Relaxed surfaces of Bi2Ge3Se6 (P21/m)

Miller indices refer to the conventional cell with roughly a = 7.2 Å, b = 4.0 Å, c = 21.6 Å, beta = 110.6°. A slab's termination, or an adsorbate's site, needn't be the most stable one. Unless it was free, the lattice is the bulk crystal's, which may come from another functional.

A (101) slab (8 Bi, 12 Ge and 24 Se atoms), relaxed in r2SCAN+D4 with the first 11 atoms held:
44
Lattice="4.041 0 0 0 24.6878 0 0 0 26.2709" pbc="T T F"
Ge 3.031 5.392 13.052
Se 1.01 15.567 13.145
Bi 3.031 1.053 13.231
Bi 3.031 9.558 13.219
Se 1.01 11.542 13.196
Se 1.01 23.703 13.217
Se 1.01 3.293 13.318
Se 1.01 19.664 13.285
Se 1.01 7.255 13.388
Ge 3.031 17.304 13.367
Ge 3.031 21.358 13.499
Se 1.01 11.32 7.339
Ge 3.031 12.973 7.273
Se 1.01 19.814 7.299
Se 1.01 15.621 7.366
Ge 3.031 17.308 7.476
Bi 3.031 22.016 7.467
Se 1.01 24.085 7.482
Ge 3.031 2.081 7.624
Se 1.01 3.687 7.78
Se 3.031 13.52 9.817
Ge 1.01 15.22 9.834
Se 3.031 17.56 10.028
Bi 1.01 19.638 9.989
Ge 1.01 24.267 9.976
Se 3.031 1.302 10.126
Bi 1.01 11.074 10.143
Se 3.031 9.193 10.243
Se 3.031 21.866 10.162
Ge 1.01 3.814 10.34
Se 3.031 5.45 10.507
Se 3.031 13.264 15.22
Bi 1.01 15.094 15.847
Ge 1.01 19.373 15.825
Ge 1.01 3.585 15.939
Se 3.031 17.523 15.915
Ge 1.01 7.43 15.952
Se 3.031 21.453 16.005
Bi 1.01 23.73 15.992
Se 3.031 1.019 16.097
Se 3.031 9.187 16.113
Se 3.031 5.135 16.213
Bi 3.031 11.945 17.634
Se 1.01 13.471 18.68

A (21-4) slab (20 Bi, 30 Ge and 60 Se atoms), relaxed in r2SCAN+D4:
110
Lattice="10.6625 0 0 4.8 21.4056 0 0 0 28.5877" pbc="T T F"
Se 6.624 11.576 7.343
Se 2.602 1.103 8.38
Se 12.092 18.867 8.621
Bi 9.725 20.833 8.604
Ge 10.7 3.283 8.736
Bi 8.084 13.363 8.745
Se 6.247 15.35 8.667
Se 8.61 4.765 8.765
Se 4.034 8.334 8.877
Ge 14.201 17.43 8.89
Ge 6.003 6.811 8.97
Se 6.412 1.422 9.55
Se 1.673 4.946 9.622
Bi 5.632 10.645 9.65
Bi 4.055 3.152 9.671
Se 5.005 19.309 9.717
Se 3.479 12.425 9.802
Ge 13.484 20.709 9.767
Ge 9.801 6.729 9.883
Ge 7.595 17.194 9.901
Se 7.748 8.34 9.977
Se 9.731 15.951 9.953
Bi 1.785 0.095 10.941
Se 10.195 1.938 10.946
Ge 11.127 17.698 10.944
Ge 7.795 4.016 11.087
Se 13.576 16.354 11.12
Se 9.062 19.828 11.05
Se 5.576 5.405 11.191
Ge 3.202 7.64 11.2
Se 11.724 9.043 11.23
Se 7.397 12.484 11.223
Bi 5.178 14.21 11.224
Ge 5.809 0.242 12.248
Se 3.41 2.238 12.177
Se 12.759 20.18 12.2
Se 9.361 5.782 12.292
Bi 2.589 11.347 12.291
Se 11.08 13.118 12.328
Bi 1.147 4.111 12.379
Se 6.676 16.66 12.364
Ge 4.462 18.09 12.416
Ge 7.164 7.888 12.487
Se 4.879 9.27 12.533
Bi 9.449 0.849 13.559
Ge 11.018 8.269 13.581
Se 5.975 20.497 13.649
Se 7.125 2.555 13.683
Ge 4.812 4.769 13.717
Se 8.701 9.591 13.678
Se 10.429 16.935 13.689
Ge 8.205 18.287 13.693
Se 4.303 13.177 13.776
Se 2.628 6.09 13.877
Bi 12.798 14.862 13.866
Bi 10.148 12.039 14.721
Se 9.655 20.811 14.711
Se 7.98 13.723 14.812
Ge 2.672 0.726 14.87
Se 11.021 2.94 14.905
Se 6.308 6.403 14.939
Ge 4.079 8.613 14.895
Se 12.517 9.966 14.898
Se 14.245 17.31 14.91
Bi 8.697 4.645 15.029
Ge 11.928 18.631 15.006
Se 7.404 17.631 16.055
Ge 5.12 19.013 16.1
Bi 6.336 1.383 16.209
Ge 7.821 8.81 16.172
Se 5.607 10.241 16.223
Ge 1.675 5.253 16.34
Se 11.866 13.782 16.259
Bi 9.694 15.554 16.297
Se 13.585 21.118 16.296
Se 4.073 3.257 16.41
Se 10.186 6.72 16.387
Se 1.907 0.089 17.397
Bi 7.105 12.69 17.364
Se 4.886 14.417 17.365
Se 11.222 17.857 17.358
Ge 9.082 19.261 17.388
Ge 10.351 1.478 17.501
Se 3.221 7.073 17.538
Se 9.37 10.547 17.468
Se 7.95 3.557 17.642
Bi 5.698 5.4 17.646
Ge 11.819 9.203 17.644
Se 2.552 10.949 18.635
Se 4.535 18.561 18.611
Ge 4.688 9.707 18.687
Ge 13.144 20.171 18.705
Ge 9.461 6.191 18.821
Se 8.804 14.475 18.786
Bi 3.428 2.342 18.916
Se 7.278 7.591 18.871
Bi 6.652 16.256 18.938
Se 5.81 0.549 18.966
Se 1.072 4.072 19.038
Ge 6.28 20.09 19.618
Ge 8.745 9.47 19.698
Se 8.25 18.566 19.711
Se 9.536 0.73 19.822
Bi 4.199 13.538 19.843
Ge 7.446 2.211 19.852
Se 6.036 11.55 19.921
Bi 2.559 6.067 19.984
Se 10.854 8.034 19.967
Se 4.881 4.392 20.207
Se 5.659 15.324 21.245

A (100) slab (8 Bi, 12 Ge and 24 Se atoms), relaxed in r2SCAN+D4 with the first 20 atoms held:
44
Lattice="4.041 0 0 0 21.6795 0 0 0 28.9995" pbc="T T F"
Se 3.031 18.135 11.639
Se 1.01 7.343 11.862
Bi 3.031 9.607 12.318
Bi 1.01 20.268 12.325
Se 1.01 11.524 12.828
Se 3.031 0.548 12.885
Ge 1.01 2.882 13.243
Se 3.031 4.458 13.905
Se 1.01 15.415 13.86
Ge 1.01 6.753 14.459
Ge 3.031 17.028 14.54
Se 3.031 8.366 15.14
Se 1.01 19.323 15.095
Ge 3.031 20.898 15.756
Se 1.01 1.553 16.115
Se 3.031 12.257 16.171
Bi 3.031 3.513 16.675
Bi 1.01 14.174 16.682
Se 3.031 16.438 17.137
Se 1.01 5.646 17.36
Se 1.01 13.044 7.223
Ge 3.031 14.623 7.744
Se 1.01 17.063 8.508
Ge 3.031 18.596 9.107
Se 3.031 10.073 9.41
Se 1.01 21.066 9.599
Bi 1.01 11.95 9.817
Bi 3.031 1.319 10.231
Se 3.031 14.308 10.34
Se 1.01 3.453 10.808
Ge 1.01 15.979 10.873
Ge 3.031 5.615 11.509
Ge 1.01 18.166 17.49
Ge 3.031 7.802 18.127
Se 3.031 20.328 18.191
Se 1.01 9.473 18.66
Bi 1.01 0.783 18.768
Bi 3.031 11.831 19.183
Se 3.031 2.714 19.401
Se 1.01 13.708 19.59
Ge 1.01 5.185 19.893
Se 3.031 6.718 20.492
Ge 1.01 9.158 21.256
Se 3.031 10.737 21.776

A (100) slab (12 Bi, 18 Ge and 36 Se atoms), relaxed in r2SCAN+D4 with the first 20 atoms held:
66
Lattice="4.041 0 0 0 21.6795 0 0 0 35.6292" pbc="T T F"
Se 3.031 8.366 15.14
Se 1.01 19.323 15.095
Ge 3.031 20.898 15.756
Se 1.01 1.553 16.115
Se 3.031 12.257 16.171
Bi 3.031 3.513 16.675
Bi 1.01 14.174 16.682
Se 3.031 16.438 17.137
Se 1.01 5.646 17.36
Ge 3.031 7.74 17.668
Ge 1.01 18.142 17.962
Se 3.031 20.236 18.269
Se 1.01 9.444 18.492
Bi 3.031 11.708 18.947
Bi 1.01 0.69 18.954
Se 3.031 2.65 19.515
Se 1.01 13.625 19.458
Ge 1.01 4.984 19.873
Se 3.031 6.559 20.535
Se 1.01 17.516 20.489
Se 1.01 12.938 7.298
Ge 3.031 14.561 7.778
Se 1.01 16.974 8.48
Ge 3.031 18.558 9.007
Se 3.031 10.057 9.538
Se 1.01 20.99 9.46
Bi 1.01 11.955 9.882
Bi 3.031 1.225 10.123
Se 3.031 14.284 10.367
Se 1.01 3.387 10.708
Ge 1.01 15.961 10.872
Ge 3.031 5.521 11.453
Se 3.031 18.115 11.554
Se 1.01 7.195 11.958
Bi 1.01 20.072 12.228
Bi 3.031 9.68 12.415
Se 3.031 0.551 12.768
Se 1.01 11.459 12.957
Ge 1.01 2.79 13.139
Se 3.031 4.48 13.792
Se 1.01 15.335 13.913
Ge 1.01 6.761 14.536
Ge 3.031 16.884 14.511
Ge 1.01 8.998 21.118
Ge 3.031 19.122 21.093
Se 3.031 10.547 21.716
Se 1.01 21.403 21.838
Ge 3.031 1.413 22.49
Se 3.031 14.424 22.672
Se 1.01 3.652 22.862
Bi 1.01 16.202 23.215
Bi 3.031 5.81 23.402
Se 3.031 18.688 23.672
Se 1.01 7.767 24.075
Ge 1.01 20.361 24.177
Ge 3.031 9.921 24.758
Se 3.031 0.816 24.922
Se 1.01 11.598 25.262
Bi 1.01 2.978 25.506
Bi 3.031 13.927 25.747
Se 1.01 15.826 26.091
Se 3.031 4.892 26.17
Ge 1.01 7.324 26.623
Se 3.031 8.908 27.15
Ge 1.01 11.322 27.851
Se 3.031 12.944 28.331
